Relaxed structures: Ca4N2ClI

In Ca4N2ClI, one N atom in 8 was replaced by C, O or As. All runs used one cell of 32 atoms, in which the atoms and the lattice relaxed.

Ca4N2ClI (R-3m), relaxed in r2SCAN+D3(BJ):
{"group": "R-3m", "cell": {"a": 3.71, "c": 41.141}, "sites": [["Ca", "6c", 0, 0, 0.1176], ["Ca", "6c", 0, 0, 0.3925], ["Cl", "3b", 0, 0, 0.5], ["I", "3a", 0, 0, 0], ["N", "6c", 0, 0, 0.2449]]}

C substituting for N in Ca4N2ClI (R-3m), 1 in 8, spin-polarized, relaxed in r2SCAN:
{"group": "R3m", "cell": {"a": 7.488, "c": 41.649}, "sites": [["C", "3a", 0, 0, 0.2452], ["Ca", "3a", 0, 0, 0.1174], ["Ca", "3a", 0, 0, 0.3927], ["Ca", "3a", 0, 0, 0.6075], ["Ca", "3a", 0, 0, 0.8825], ["Ca", "9b", 0.0005, 0.5002, 0.3928], ["Ca", "9b", 0.0073, 0.5037, 0.6084], ["Ca", "9b", 0.167, 0.3341, 0.4505], ["Ca", "9b", 0.1701, 0.3401, 0.2149], ["Cl", "3a", 0, 0, 0.4995], ["Cl", "9b", 0.0021, 0.501, 0.4995], ["I", "3a", 0, 0, 0.0006], ["I", "9b", 0.1668, 0.3337, 0.3337], ["N", "3a", 0, 0, 0.755], ["N", "9b", 0, 0.5, 0.7551], ["N", "9b", 0.0001, 0.5, 0.2449]]}

C substituting for N in Ca4N2ClI (R-3m), 1 in 8, spin-polarized, relaxed in PBEsol:
{"group": "R3m", "cell": {"a": 7.405, "c": 41.332}, "sites": [["C", "3a", 0, 0, 0.7547], ["Ca", "3a", 0, 0, 0.1176], ["Ca", "3a", 0, 0, 0.3924], ["Ca", "3a", 0, 0, 0.6075], ["Ca", "3a", 0, 0, 0.8825], ["Ca", "9b", 0.0007, 0.5004, 0.8827], ["Ca", "9b", 0.0064, 0.5032, 0.1185], ["Ca", "9b", 0.1669, 0.3339, 0.9408], ["Ca", "9b", 0.1702, 0.3404, 0.7247], ["Cl", "3a", 0, 0, 0.5005], ["Cl", "9b", 0.1676, 0.3353, 0.8338], ["I", "3a", 0, 0, 0.9993], ["I", "9b", 0.0003, 0.5001, 0.9997], ["N", "3a", 0, 0, 0.2451], ["N", "9b", 0.1667, 0.3334, 0.5783], ["N", "9b", 0.1667, 0.3334, 0.0884]]}

C substituting for N in Ca4N2ClI (R-3m), 1 in 8, spin-polarized, relaxed in r2SCAN+D3(BJ):
{"group": "R3m", "cell": {"a": 7.445, "c": 41.325}, "sites": [["C", "3a", 0, 0, 0.7548], ["Ca", "3a", 0, 0, 0.1177], ["Ca", "3a", 0, 0, 0.3925], ["Ca", "3a", 0, 0, 0.6074], ["Ca", "3a", 0, 0, 0.8825], ["Ca", "9b", 0.0007, 0.5004, 0.8826], ["Ca", "9b", 0.0066, 0.5033, 0.1186], ["Ca", "9b", 0.1669, 0.3338, 0.9407], ["Ca", "9b", 0.1703, 0.3407, 0.7247], ["Cl", "3a", 0, 0, 0.5005], ["Cl", "9b", 0.1677, 0.3353, 0.8338], ["I", "3a", 0, 0, 0.9993], ["I", "9b", 0.0003, 0.5002, 0.9996], ["N", "3a", 0, 0, 0.245], ["N", "9b", 0.1667, 0.3334, 0.5783], ["N", "9b", 0.1667, 0.3334, 0.0884]]}

O substituting for N in Ca4N2ClI (R-3m), 1 in 8, relaxed in r2SCAN:
{"group": "R3m", "cell": {"a": 7.449, "c": 41.223}, "sites": [["Ca", "3a", 0, 0, 0.1177], ["Ca", "3a", 0, 0, 0.3927], ["Ca", "3a", 0, 0, 0.6082], ["Ca", "3a", 0, 0, 0.8815], ["Ca", "9b", 0.0001, 0.5001, 0.3927], ["Ca", "9b", 0.0064, 0.5032, 0.6077], ["Ca", "9b", 0.1667, 0.3334, 0.4511], ["Ca", "9b", 0.17, 0.3399, 0.2153], ["Cl", "3a", 0, 0, 0.5006], ["Cl", "9b", 0.1682, 0.3364, 0.8342], ["I", "3a", 0, 0, 0.9993], ["I", "9b", 0.0009, 0.5005, 0.9992], ["N", "3a", 0, 0, 0.7552], ["N", "9b", 0, 0.5, 0.2448], ["N", "9b", 0.1667, 0.3334, 0.0885], ["O", "3a", 0, 0, 0.2446]]}

O substituting for N in Ca4N2ClI (R-3m), 1 in 8, relaxed in PBEsol:
{"group": "R3m", "cell": {"a": 7.366, "c": 40.899}, "sites": [["Ca", "3a", 0, 0, 0.1178], ["Ca", "3a", 0, 0, 0.3925], ["Ca", "3a", 0, 0, 0.6084], ["Ca", "3a", 0, 0, 0.8814], ["Ca", "9b", 0.0001, 0.5001, 0.3924], ["Ca", "9b", 0.0061, 0.503, 0.6079], ["Ca", "9b", 0.1667, 0.3334, 0.4512], ["Ca", "9b", 0.1698, 0.3396, 0.2153], ["Cl", "3a", 0, 0, 0.5006], ["Cl", "9b", 0.1682, 0.3363, 0.8342], ["I", "3a", 0, 0, 0.9993], ["I", "9b", 0.0009, 0.5004, 0.9992], ["N", "3a", 0, 0, 0.7552], ["N", "9b", 0, 0.5, 0.2449], ["N", "9b", 0.1667, 0.3334, 0.0884], ["O", "3a", 0, 0, 0.2447]]}

O substituting for N in Ca4N2ClI (R-3m), 1 in 8, relaxed in r2SCAN+D3(BJ):
{"group": "R3m", "cell": {"a": 7.406, "c": 40.891}, "sites": [["Ca", "3a", 0, 0, 0.1178], ["Ca", "3a", 0, 0, 0.3926], ["Ca", "3a", 0, 0, 0.6082], ["Ca", "3a", 0, 0, 0.8813], ["Ca", "9b", 0.0001, 0.5001, 0.3926], ["Ca", "9b", 0.0061, 0.5031, 0.6078], ["Ca", "9b", 0.1667, 0.3334, 0.4513], ["Ca", "9b", 0.1698, 0.3396, 0.2152], ["Cl", "3a", 0, 0, 0.5005], ["Cl", "9b", 0.1682, 0.3364, 0.8342], ["I", "3a", 0, 0, 0.9995], ["I", "9b", 0.0009, 0.5005, 0.9992], ["N", "3a", 0, 0, 0.7552], ["N", "9b", 0.1667, 0.3334, 0.5781], ["N", "9b", 0.1667, 0.3334, 0.0885], ["O", "3a", 0, 0, 0.2446]]}

As substituting for N in Ca4N2ClI (R-3m), 1 in 8, relaxed in r2SCAN:
{"group": "R3m", "cell": {"a": 7.616, "c": 41.654}, "sites": [["As", "3a", 0, 0, 0.7543], ["Ca", "3a", 0, 0, 0.1188], ["Ca", "3a", 0, 0, 0.3915], ["Ca", "3a", 0, 0, 0.6071], ["Ca", "3a", 0, 0, 0.8827], ["Ca", "9b", 0.0021, 0.5011, 0.8832], ["Ca", "9b", 0.028, 0.514, 0.1191], ["Ca", "9b", 0.1675, 0.335, 0.9403], ["Ca", "9b", 0.1819, 0.3637, 0.7241], ["Cl", "3a", 0, 0, 0.5018], ["Cl", "9b", 0.1687, 0.3374, 0.8344], ["I", "3a", 0, 0, 0.9974], ["I", "9b", 0.1667, 0.3334, 0.3327], ["N", "3a", 0, 0, 0.2451], ["N", "9b", 0.0001, 0.5, 0.2449], ["N", "9b", 0.0001, 0.5, 0.7552]]}

As substituting for N in Ca4N2ClI (R-3m), 1 in 8, relaxed in PBEsol:
{"group": "R3m", "cell": {"a": 7.532, "c": 41.3}, "sites": [["As", "3a", 0, 0, 0.2459], ["Ca", "3a", 0, 0, 0.1173], ["Ca", "3a", 0, 0, 0.3927], ["Ca", "3a", 0, 0, 0.6086], ["Ca", "3a", 0, 0, 0.8812], ["Ca", "9b", 0.0019, 0.501, 0.3929], ["Ca", "9b", 0.031, 0.5155, 0.6096], ["Ca", "9b", 0.1677, 0.3354, 0.4503], ["Ca", "9b", 0.1806, 0.3612, 0.2141], ["Cl", "3a", 0, 0, 0.4981], ["Cl", "9b", 0.0035, 0.5017, 0.499], ["I", "3a", 0, 0, 0.0029], ["I", "9b", 0.0004, 0.5002, 0.0005], ["N", "3a", 0, 0, 0.7549], ["N", "9b", 0.1667, 0.3334, 0.0883], ["N", "9b", 0.1668, 0.3335, 0.5782]]}

As substituting for N in Ca4N2ClI (R-3m), 1 in 8, relaxed in r2SCAN+D3(BJ):
{"group": "R3m", "cell": {"a": 7.571, "c": 41.305}, "sites": [["As", "3a", 0, 0, 0.2457], ["Ca", "3a", 0, 0, 0.1174], ["Ca", "3a", 0, 0, 0.3928], ["Ca", "3a", 0, 0, 0.6085], ["Ca", "3a", 0, 0, 0.8811], ["Ca", "9b", 0.0018, 0.5009, 0.393], ["Ca", "9b", 0.0306, 0.5153, 0.6095], ["Ca", "9b", 0.1677, 0.3354, 0.4503], ["Ca", "9b", 0.1806, 0.3611, 0.214], ["Cl", "3a", 0, 0, 0.498], ["Cl", "9b", 0.0036, 0.5018, 0.499], ["I", "3a", 0, 0, 0.0028], ["I", "9b", 0.0001, 0.5001, 0.0006], ["N", "3a", 0, 0, 0.7549], ["N", "9b", 0.1667, 0.3334, 0.0884], ["N", "9b", 0.1667, 0.3335, 0.5781]]}

As substituting for N in Ca4N2ClI (R-3m), 1 in 8, relaxed in HSE06:
{"group": "R3m", "cell": {"a": 7.616, "c": 41.847}, "sites": [["As", "3a", 0, 0, 0.2458], ["Ca", "3a", 0, 0, 0.1169], ["Ca", "3a", 0, 0, 0.393], ["Ca", "3a", 0, 0, 0.6086], ["Ca", "3a", 0, 0, 0.8814], ["Ca", "9b", 0.0017, 0.5009, 0.3931], ["Ca", "9b", 0.0306, 0.5153, 0.6092], ["Ca", "9b", 0.1678, 0.3356, 0.4499], ["Ca", "9b", 0.1809, 0.3618, 0.2147], ["Cl", "3a", 0, 0, 0.4986], ["Cl", "9b", 0.0045, 0.5022, 0.4988], ["I", "3a", 0, 0, 0.0024], ["I", "9b", 0.0002, 0.5001, 0.0007], ["N", "3a", 0, 0, 0.7547], ["N", "9b", 0.1667, 0.3334, 0.0883], ["N", "9b", 0.1667, 0.3334, 0.5783]]}
